Relaxed structures from a DFT study of the Ga vacancy at the threading mixed (a+c) dislocation in GaN (P63mc)

They can include metastable forms and reference structures, such as a clean host or a free molecule. Learned potentials proposed many of the starting structures, and made any amorphous part.

The defect in the dipole's cell (Ga335N336, charge +2, net moment 1 μB), relaxed in r2SCAN:
671
Lattice="19.2073 -19.3712 2.4399 18.9034 19.3712 -3.2153 0 0 10.3674" pbc="T T T"
N 16.96 11.982 -1.877
N 24.87 9.224 -1.84
N 20.173 11.979 -1.755
N 23.342 11.989 -1.774
N 15.48 14.822 -1.845
N 21.727 9.208 -1.748
N 18.717 14.768 -1.677
Ga 13.682 10.142 -1.564
N 21.914 14.759 -1.643
N 20.604 17.537 -1.461
N 17.414 17.582 -1.484
Ga 28.059 7.483 -1.361
Ga 16.903 10.103 -1.279
Ga 26.457 10.172 -1.316
Ga 15.344 12.922 -1.336
Ga 29.645 4.883 -1.246
Ga 24.938 12.918 -1.167
Ga 18.566 7.343 -1.128
Ga 24.937 7.424 -1.123
Ga 20.126 10.127 -1.137
Ga 23.311 10.156 -1.146
Ga 18.575 12.893 -1.138
Ga 21.776 12.904 -1.085
Ga 26.665 4.715 -0.992
Ga 21.781 7.384 -1.049
Ga 17.146 15.697 -1.029
Ga 20.352 15.67 -0.956
Ga 20.368 4.611 -0.887
Ga 23.552 4.646 -0.882
Ga 19.06 18.453 -0.755
Ga 35.293 0.958 -0.712
Ga 32.13 1.298 -0.728
Ga 28.59 2.092 -0.715
Ga 19.152 1.824 -0.608
Ga 22.313 1.866 -0.601
Ga 25.464 1.91 -0.636
N 32.227 4.327 -0.618
Ga 34.106 3.795 -0.392
Ga 21.064 -0.926 -0.285
Ga 24.222 -0.894 -0.306
Ga 27.357 -0.816 -0.332
N 7.053 4.635 -0.306
Ga 12.846 0.547 -0.132
N 10.335 4.57 -0.13
N 8.849 7.385 -0.083
Ga 26.211 -3.647 0.02
Ga 9.867 0.846 0.019
Ga 3.539 0.917 0.015
Ga 6.71 0.914 0.018
N 31.323 -4.413 0.108
N 10.521 10.193 0.084
Ga 29.484 -3.598 0.226
Ga 5.415 3.692 0.23
N 12.116 7.313 0.206
Ga 16.794 -3.788 0.315
Ga 8.634 3.662 0.311
N 13.701 4.406 0.387
Ga 7.194 6.46 0.428
N 13.727 10.163 0.409
Ga 11.914 3.574 0.542
N 29.699 4.708 0.649
Ga 10.42 6.403 0.622
N 15.34 7.269 0.588
N 28.059 7.427 0.582
N 26.432 10.166 0.629
N 15.375 12.958 0.632
Ga 31.275 -6.326 0.713
N 12.202 -4.756 0.732
N 16.926 10.111 0.687
Ga 15.398 -6.568 0.831
N 18.588 7.322 0.836
N 24.94 7.404 0.823
N 20.131 10.126 0.821
N 23.3 10.157 0.805
N 18.576 12.909 0.822
N 24.901 12.938 0.782
N 10.642 -7.422 0.911
N 33.456 -1.688 0.939
N 17.156 4.498 0.94
N 21.794 7.367 0.906
Ga 12.082 9.188 0.853
N 21.755 12.921 0.869
N 17.126 15.722 0.931
N 26.686 4.669 0.96
Ga 13.674 6.277 1.006
N 20.317 15.7 1.001
Ga 13.847 -9.248 1.079
N 31.942 1.84 1.132
Ga 31.215 3.683 1.113
N 20.4 4.577 1.075
N 23.576 4.618 1.073
Ga 29.655 6.548 1.131
Ga 28.035 9.264 1.146
Ga 13.702 12.028 1.059
Ga 13.845 -4.037 1.188
Ga 33.108 -3.612 1.182
N 28.623 2.012 1.244
Ga 15.285 9.157 1.183
N 19.026 18.49 1.198
N 7.553 -7.389 1.266
Ga 12.276 -6.56 1.347
N 9.218 -4.657 1.275
N 35.225 1.058 1.253
N 25.496 1.875 1.319
Ga 16.94 11.968 1.34
N 30.323 -0.609 1.363
N 16.021 1.627 1.357
N 19.182 1.779 1.351
N 22.347 1.834 1.355
Ga 16.969 6.394 1.411
Ga 26.538 6.524 1.437
Ga 18.523 9.191 1.411
Ga 24.895 9.245 1.399
Ga 15.453 14.785 1.372
Ga 10.688 -9.213 1.542
N 6.153 -4.609 1.499
Ga 21.732 9.221 1.483
Ga 20.163 11.97 1.471
Ga 23.345 11.989 1.459
Ga 18.701 14.736 1.544
N 11.191 -1.975 1.561
N 24.255 -0.925 1.65
N 27.382 -0.857 1.622
Ga 15.646 3.496 1.61
N 34.049 3.985 1.585
Ga 20.215 6.447 1.574
Ga 23.402 6.478 1.579
Ga 21.899 14.743 1.586
N 4.877 -1.833 1.743
N 8.043 -1.845 1.676
N 14.758 -1.369 1.701
N 17.911 -1.057 1.725
N 21.094 -0.963 1.671
Ga 35.108 -0.843 1.69
Ga 28.27 3.852 1.679
Ga 17.427 17.526 1.738
Ga 9.158 -6.488 1.802
N 12.831 0.575 1.798
Ga 18.841 3.651 1.764
Ga 22.032 3.699 1.808
Ga 25.181 3.737 1.766
Ga 20.59 17.51 1.766
Ga 10.823 -3.81 1.853
N 23.04 -3.713 1.942
Ga 32.044 -0.928 1.93
N 19.881 -3.746 2.016
N 26.246 -3.681 1.982
N 3.555 0.942 1.971
N 6.733 0.941 1.973
N 9.883 0.885 1.97
Ga 27.114 1.015 2.035
Ga 30.227 1.224 2
Ga 33.732 2.113 1.994
N 19.851 -14.725 2.123
N 23.033 -14.732 2.083
Ga 7.756 -3.7 2.136
Ga 17.68 0.828 2.112
Ga 20.814 0.911 2.096
Ga 23.965 0.946 2.08
N 16.724 -14.637 2.249
N 21.606 -11.985 2.226
N 24.809 -11.978 2.223
N 23.261 -9.231 2.235
N 21.624 -6.487 2.173
N 24.817 -6.467 2.158
Ga 4.621 -3.691 2.247
N 29.5 -3.58 2.162
Ga 14.652 0.579 2.249
N 5.44 3.716 2.188
N 20.087 -9.244 2.327
N 26.48 -9.211 2.3
N 28.056 -6.419 2.31
N 16.773 -3.877 2.252
Ga 28.993 -1.728 2.348
N 8.665 3.697 2.273
N 18.447 -11.962 2.37
N 18.477 -6.528 2.358
Ga 19.562 -1.88 2.441
Ga 22.72 -1.845 2.391
Ga 25.874 -1.807 2.389
Ga 12.868 -1.385 2.402
Ga 9.691 -0.996 2.379
Ga 6.503 -0.928 2.437
N 7.219 6.481 2.389
Ga 19.569 -18.453 2.467
Ga 16.393 -2.028 2.531
Ga 3.328 -0.925 2.462
N 11.948 3.594 2.5
N 16.941 -9.24 2.592
N 10.458 6.424 2.589
Ga 18.284 -15.678 2.735
Ga 21.436 -15.688 2.669
N 15.297 -11.937 2.691
N 31.343 -6.314 2.691
Ga 21.495 -4.623 2.682
Ga 24.667 -4.596 2.661
Ga 11.552 1.702 2.704
Ga 2.004 1.845 2.685
Ga 5.185 1.848 2.682
Ga 8.367 1.818 2.707
Ga 23.202 -12.915 2.814
Ga 23.235 -7.379 2.825
N 15.338 -6.551 2.769
Ga 27.92 -4.527 2.786
Ga 32.798 4.888 2.847
N 12.119 9.185 2.825
Ga 20.04 -12.923 2.88
Ga 21.69 -10.158 2.903
Ga 24.865 -10.137 2.886
Ga 20.09 -7.406 2.931
Ga 26.436 -7.346 2.885
Ga 18.393 -4.671 2.851
Ga 7.078 4.608 2.916
Ga 28.078 -10.128 3.018
N 13.777 -9.231 3.02
N 13.726 -3.775 3.008
N 31.277 3.824 3.001
N 13.743 6.292 2.984
N 13.721 12.049 3.032
Ga 16.925 -12.876 3.094
Ga 18.556 -10.157 3.082
Ga 29.675 -7.296 3.127
Ga 10.347 4.526 3.084
N 29.611 6.479 3.061
Ga 8.842 7.367 3.134
N 27.997 9.226 3.086
Ga 16.975 -7.414 3.221
N 33.107 -3.534 3.152
N 15.317 9.159 3.155
N 12.178 -11.914 3.258
N 12.21 -6.518 3.287
Ga 15.319 -4.707 3.329
N 24.875 9.222 3.345
Ga 10.488 10.172 3.296
N 16.958 11.984 3.307
N 15.468 14.834 3.344
Ga 15.432 -10.086 3.416
Ga 31.389 -4.471 3.36
N 16.999 6.374 3.378
N 26.504 6.482 3.378
Ga 12.08 7.283 3.416
N 18.54 9.187 3.373
N 21.731 9.207 3.436
N 20.175 11.976 3.429
N 23.344 11.987 3.409
N 10.625 -9.198 3.482
N 15.562 3.519 3.54
N 20.212 6.424 3.532
N 23.383 6.445 3.53
N 18.721 14.76 3.506
N 21.916 14.757 3.541
N 35.099 -0.82 3.636
N 28.299 3.825 3.619
Ga 13.763 4.416 3.634
Ga 13.683 10.142 3.621
Ga 13.85 -12.509 3.715
Ga 13.84 -7.42 3.678
N 9.101 -6.457 3.744
N 18.804 3.625 3.722
N 25.167 3.695 3.718
N 20.611 17.533 3.723
N 17.438 17.563 3.696
N 10.73 -3.732 3.788
N 32.093 -0.571 3.77
N 22.004 3.662 3.764
Ga 15.307 7.277 3.798
Ga 28.095 7.441 3.809
Ga 15.341 12.93 3.846
Ga 12.249 -10.064 3.898
N 30.213 1.248 3.921
N 33.781 2.094 3.935
Ga 16.903 10.105 3.904
Ga 26.467 10.161 3.867
Ga 12.348 -4.71 3.978
N 20.771 0.867 4.049
N 23.925 0.902 4.035
N 27.09 0.977 3.987
Ga 29.958 4.726 3.997
Ga 20.128 10.125 4.047
Ga 23.315 10.154 4.038
Ga 18.577 12.889 4.046
Ga 24.941 12.914 4.017
N 7.692 -3.656 4.081
N 17.634 0.796 4.061
Ga 18.569 7.343 4.056
Ga 21.787 7.383 4.135
Ga 24.952 7.421 4.062
Ga 21.778 12.902 4.099
Ga 10.705 -7.394 4.154
N 4.573 -3.657 4.199
Ga 33.488 -1.729 4.203
N 14.618 0.556 4.181
Ga 17.109 4.553 4.154
Ga 26.707 4.726 4.208
Ga 17.149 15.688 4.152
Ga 20.353 15.667 4.227
N 22.676 -1.89 4.345
N 25.839 -1.853 4.343
N 28.958 -1.798 4.295
N 12.821 -1.32 4.338
N 9.635 -0.948 4.337
Ga 20.373 4.612 4.299
Ga 23.568 4.648 4.306
N 19.564 -18.416 4.425
N 19.515 -1.929 4.395
N 3.28 -0.887 4.416
N 6.447 -0.884 4.392
Ga 19.068 18.449 4.428
Ga 7.581 -7.388 4.508
Ga 9.248 -4.678 4.518
N 16.394 -2.1 4.48
Ga 35.285 0.971 4.459
Ga 32.083 1.395 4.484
Ga 25.468 1.912 4.548
Ga 28.59 2.079 4.462
N 21.453 -15.664 4.623
N 21.449 -4.659 4.633
N 24.646 -4.626 4.62
Ga 15.992 1.714 4.578
Ga 19.154 1.826 4.575
N 1.961 1.882 4.639
N 5.141 1.886 4.637
Ga 22.315 1.868 4.583
N 18.288 -15.635 4.686
Ga 6.148 -4.623 4.735
Ga 30.322 -0.585 4.657
N 11.49 1.782 4.662
N 8.327 1.863 4.664
N 20.039 -12.902 4.83
N 23.215 -12.898 4.768
N 24.872 -10.132 4.844
N 23.218 -7.391 4.78
N 26.443 -7.358 4.848
N 18.321 -4.721 4.794
N 27.919 -4.573 4.756
Ga 11.142 -2.059 4.794
N 32.731 4.992 4.787
N 21.677 -10.153 4.854
N 20.047 -7.42 4.877
Ga 8.014 -1.877 4.903
Ga 14.734 -1.275 4.937
Ga 17.89 -0.988 4.946
Ga 21.067 -0.921 4.898
Ga 24.224 -0.891 4.879
Ga 27.36 -0.818 4.862
Ga 34.185 3.748 4.888
N 7.056 4.634 4.878
N 16.903 -12.818 5.033
N 18.518 -10.144 5.025
N 28.105 -10.124 4.984
Ga 4.854 -1.855 4.971
N 29.716 -7.304 5.1
Ga 12.846 0.546 5.052
N 10.336 4.569 5.054
N 8.851 7.385 5.101
Ga 18.026 -17.497 5.165
N 16.91 -7.431 5.16
Ga 19.871 -3.698 5.248
Ga 23.015 -3.68 5.169
Ga 26.215 -3.648 5.204
Ga 9.868 0.845 5.202
Ga 3.54 0.916 5.199
Ga 6.712 0.913 5.202
Ga 23.077 -14.758 5.312
N 15.376 -10.089 5.35
N 15.203 -4.787 5.266
N 31.325 -4.411 5.3
N 10.521 10.191 5.268
Ga 19.918 -14.757 5.358
Ga 24.826 -11.988 5.449
Ga 21.629 -6.459 5.405
Ga 24.8 -6.443 5.384
Ga 29.488 -3.607 5.419
Ga 5.419 3.691 5.415
N 12.117 7.313 5.39
Ga 16.822 -14.675 5.478
Ga 21.651 -11.994 5.459
Ga 23.273 -9.222 5.465
Ga 26.468 -9.21 5.523
Ga 28.018 -6.409 5.53
Ga 16.799 -3.78 5.496
Ga 8.636 3.661 5.495
N 13.798 -12.681 5.565
Ga 18.537 -11.97 5.612
Ga 20.127 -9.228 5.566
N 13.769 -7.446 5.616
Ga 18.51 -6.483 5.599
N 13.702 4.406 5.571
Ga 7.197 6.459 5.613
N 13.727 10.163 5.594
Ga 11.915 3.574 5.726
N 28.077 7.425 5.748
N 12.203 -10.085 5.831
Ga 17.012 -9.214 5.836
Ga 10.421 6.403 5.806
N 15.341 7.269 5.772
N 26.438 10.165 5.811
N 15.375 12.954 5.814
Ga 31.278 -6.326 5.901
N 12.204 -4.748 5.915
N 16.928 10.11 5.871
Ga 15.489 -11.865 5.977
Ga 15.406 -6.553 6.014
N 30.112 4.699 5.987
N 18.592 7.321 6.02
N 24.96 7.399 6.009
Ga 12.082 9.187 6.036
N 20.134 10.125 6.005
N 23.305 10.154 5.989
N 18.576 12.908 6.007
N 24.902 12.938 5.965
N 10.642 -7.414 6.092
N 33.472 -1.671 6.146
N 17.161 4.499 6.124
N 26.776 4.677 6.147
N 21.803 7.364 6.09
N 21.757 12.92 6.053
N 17.126 15.719 6.114
Ga 13.675 6.277 6.19
Ga 29.705 6.567 6.237
Ga 13.7 12.031 6.242
N 20.317 15.699 6.184
Ga 13.855 -9.223 6.263
N 20.413 4.577 6.259
N 23.612 4.616 6.259
Ga 28.049 9.263 6.315
Ga 13.847 -4.027 6.369
Ga 33.106 -3.564 6.392
N 35.293 1.018 6.421
N 32.127 1.367 6.442
N 28.633 2.012 6.397
Ga 15.286 9.157 6.366
N 19.02 18.489 6.382
Ga 12.25 -11.837 6.528
N 7.557 -7.396 6.451
Ga 12.276 -6.551 6.531
N 9.219 -4.655 6.458
N 16.023 1.627 6.541
N 19.186 1.78 6.534
N 22.353 1.835 6.539
N 25.51 1.877 6.503
Ga 16.941 11.966 6.523
N 30.298 -0.638 6.581
Ga 16.971 6.394 6.595
Ga 26.57 6.525 6.622
Ga 18.525 9.19 6.594
Ga 24.903 9.242 6.581
Ga 23.346 11.987 6.643
Ga 15.454 14.778 6.55
Ga 10.69 -9.198 6.736
N 6.154 -4.612 6.683
N 11.193 -1.973 6.744
Ga 21.736 9.219 6.666
Ga 20.164 11.969 6.655
Ga 18.701 14.736 6.727
N 24.256 -0.921 6.834
N 27.381 -0.853 6.813
Ga 15.651 3.496 6.795
N 34.003 3.834 6.791
Ga 28.441 3.87 6.764
Ga 32.122 4.627 6.785
Ga 20.221 6.447 6.757
Ga 23.416 6.476 6.76
Ga 21.898 14.743 6.77
N 4.88 -1.834 6.927
N 8.044 -1.845 6.86
N 14.76 -1.366 6.883
N 17.914 -1.053 6.908
N 21.096 -0.959 6.855
Ga 35.138 -0.865 6.872
Ga 18.85 3.652 6.947
Ga 25.24 3.741 6.94
Ga 17.417 17.524 6.923
Ga 20.586 17.51 6.949
Ga 9.158 -6.485 6.986
Ga 10.823 -3.807 7.037
Ga 32.127 -0.583 7.006
N 12.831 0.575 6.982
Ga 22.054 3.701 6.989
N 17.997 -17.459 7.117
N 23.042 -3.711 7.126
Ga 30.241 1.265 7.113
N 19.886 -3.739 7.199
N 26.248 -3.68 7.166
N 3.56 0.942 7.155
N 6.734 0.941 7.157
N 9.883 0.886 7.154
Ga 27.137 1.03 7.216
Ga 33.784 2.001 7.192
N 19.872 -14.723 7.308
N 23.04 -14.732 7.267
N 24.818 -6.466 7.342
Ga 7.756 -3.7 7.32
Ga 17.682 0.831 7.296
Ga 20.819 0.914 7.279
Ga 23.975 0.952 7.262
N 16.773 -14.64 7.423
N 21.616 -11.983 7.41
N 24.812 -11.978 7.407
N 23.264 -9.23 7.419
N 21.628 -6.484 7.357
N 16.778 -3.868 7.433
Ga 4.623 -3.693 7.431
N 29.506 -3.605 7.364
Ga 14.653 0.581 7.432
N 5.436 3.718 7.373
N 20.094 -9.239 7.512
N 26.48 -9.213 7.484
N 18.488 -6.514 7.541
N 28.054 -6.425 7.494
Ga 29.016 -1.734 7.525
N 8.664 3.698 7.457
Ga 19.57 -18.453 7.649
N 18.47 -11.957 7.555
Ga 19.564 -1.876 7.625
Ga 22.722 -1.841 7.574
Ga 25.877 -1.803 7.569
Ga 12.87 -1.386 7.587
Ga 9.692 -0.995 7.562
Ga 3.331 -0.925 7.645
Ga 6.505 -0.927 7.62
N 7.216 6.482 7.573
Ga 16.395 -2.022 7.714
N 11.948 3.595 7.684
N 16.961 -9.205 7.776
Ga 24.668 -4.594 7.844
N 10.457 6.425 7.773
Ga 18.31 -15.676 7.928
Ga 21.448 -15.69 7.856
N 15.408 -11.816 7.888
N 31.341 -6.314 7.876
Ga 21.497 -4.621 7.865
Ga 11.552 1.702 7.888
Ga 2.009 1.844 7.869
Ga 5.186 1.849 7.866
Ga 8.367 1.818 7.891
Ga 23.207 -12.916 7.999
Ga 23.236 -7.378 8.009
N 15.348 -6.533 7.953
Ga 18.397 -4.663 8.035
Ga 27.915 -4.534 7.97
N 12.118 9.185 8.009
Ga 20.052 -12.921 8.069
Ga 21.693 -10.157 8.088
Ga 24.866 -10.138 8.07
Ga 20.093 -7.403 8.115
Ga 26.435 -7.348 8.069
Ga 7.076 4.608 8.1
Ga 28.078 -10.129 8.202
N 13.797 -9.199 8.204
N 13.727 -3.763 8.191
N 13.741 6.292 8.168
N 29.548 6.546 8.194
N 13.721 12.049 8.216
Ga 16.944 -12.88 8.284
Ga 18.557 -10.151 8.264
Ga 29.675 -7.298 8.31
Ga 10.346 4.526 8.267
Ga 8.84 7.367 8.317
N 15.316 9.159 8.338
N 27.979 9.242 8.259
N 12.19 -11.796 8.442
Ga 16.985 -7.396 8.408
N 33.106 -3.542 8.353
N 12.212 -6.504 8.47
Ga 15.322 -4.693 8.511
Ga 31.359 -4.458 8.522
Ga 10.487 10.172 8.48
Ga 15.45 -10.05 8.632
N 16.997 6.373 8.562
N 26.493 6.484 8.569
Ga 12.079 7.283 8.599
N 18.539 9.186 8.556
Ga 13.874 -12.574 8.696
N 10.634 -9.171 8.675
N 15.56 3.519 8.723
N 28.217 3.773 8.7
N 31.509 4.316 8.738
N 20.208 6.423 8.715
N 23.374 6.444 8.711
N 35.084 -0.831 8.824
Ga 13.761 4.415 8.817
Ga 13.846 -7.398 8.859
N 9.098 -6.447 8.928
N 18.8 3.623 8.905
N 21.994 3.658 8.944
N 25.14 3.685 8.891
N 10.729 -3.727 8.973
N 32.085 -0.553 8.956
Ga 15.305 7.277 8.982
Ga 12.27 -10.026 9.106
N 30.245 1.359 9.05
N 33.801 2.06 9.136
Ga 12.35 -4.7 9.161
N 17.633 0.793 9.245
N 20.769 0.864 9.233
N 23.924 0.898 9.218
N 27.098 0.982 9.176
Ga 10.704 -7.377 9.34
N 7.69 -3.653 9.265
Ga 33.449 -1.756 9.334
Ga 17.107 4.552 9.337
N 4.573 -3.657 9.382
N 14.618 0.554 9.365
N 22.674 -1.893 9.529
N 25.838 -1.853 9.526
N 28.966 -1.774 9.478
N 12.819 -1.318 9.523
N 9.633 -0.946 9.521
N 19.582 -18.419 9.607
N 19.512 -1.935 9.58
N 3.278 -0.886 9.6
N 6.445 -0.883 9.575
Ga 7.583 -7.388 9.69
Ga 9.246 -4.672 9.703
N 16.391 -2.105 9.666
N 21.44 -15.662 9.811
N 21.445 -4.664 9.818
N 24.644 -4.626 9.804
Ga 30.323 -0.545 9.784
Ga 15.992 1.712 9.763
N 11.49 1.783 9.846
N 1.959 1.882 9.824
N 5.14 1.887 9.821
N 8.326 1.864 9.848
N 18.25 -15.639 9.883
Ga 6.147 -4.623 9.918
N 27.916 -4.568 9.939
N 20.021 -12.906 10.018
N 23.207 -12.897 9.953
N 21.669 -10.156 10.039
N 24.869 -10.132 10.028
N 23.214 -7.393 9.964
N 26.442 -7.357 10.032
N 18.313 -4.735 9.981
Ga 11.14 -2.056 9.979
N 20.039 -7.43 10.062
Ga 8.012 -1.874 10.087
Ga 14.732 -1.278 10.122
Ga 17.888 -0.992 10.131
N 16.864 -12.868 10.222
N 18.501 -10.165 10.208
N 28.103 -10.123 10.168
Ga 4.852 -1.854 10.154
Ga 18.041 -17.508 10.344
N 29.714 -7.304 10.283
N 16.893 -7.467 10.351
N 15.198 -4.799 10.45
Ga 19.865 -3.707 10.433
Ga 23.011 -3.683 10.353
Ga 19.89 -14.761 10.54
Ga 23.069 -14.758 10.496
N 13.685 -12.883 10.625
Ga 21.637 -11.998 10.643
Ga 24.821 -11.988 10.632
N 15.341 -10.177 10.571
Ga 23.267 -9.224 10.648
Ga 21.621 -6.465 10.589
Ga 24.797 -6.444 10.568
Ga 16.721 -14.714 10.671
Ga 20.111 -9.241 10.748
Ga 26.466 -9.209 10.706
Ga 28.017 -6.406 10.714
Ga 18.493 -11.994 10.792
N 13.763 -7.466 10.8
Ga 18.496 -6.504 10.784
N 12.2 -10.126 11.045
Ga 16.98 -9.266 11.02
Ga 15.335 -12.028 11.098
Ga 12.294 -11.922 11.659
N 17.994 -17.465 12.304
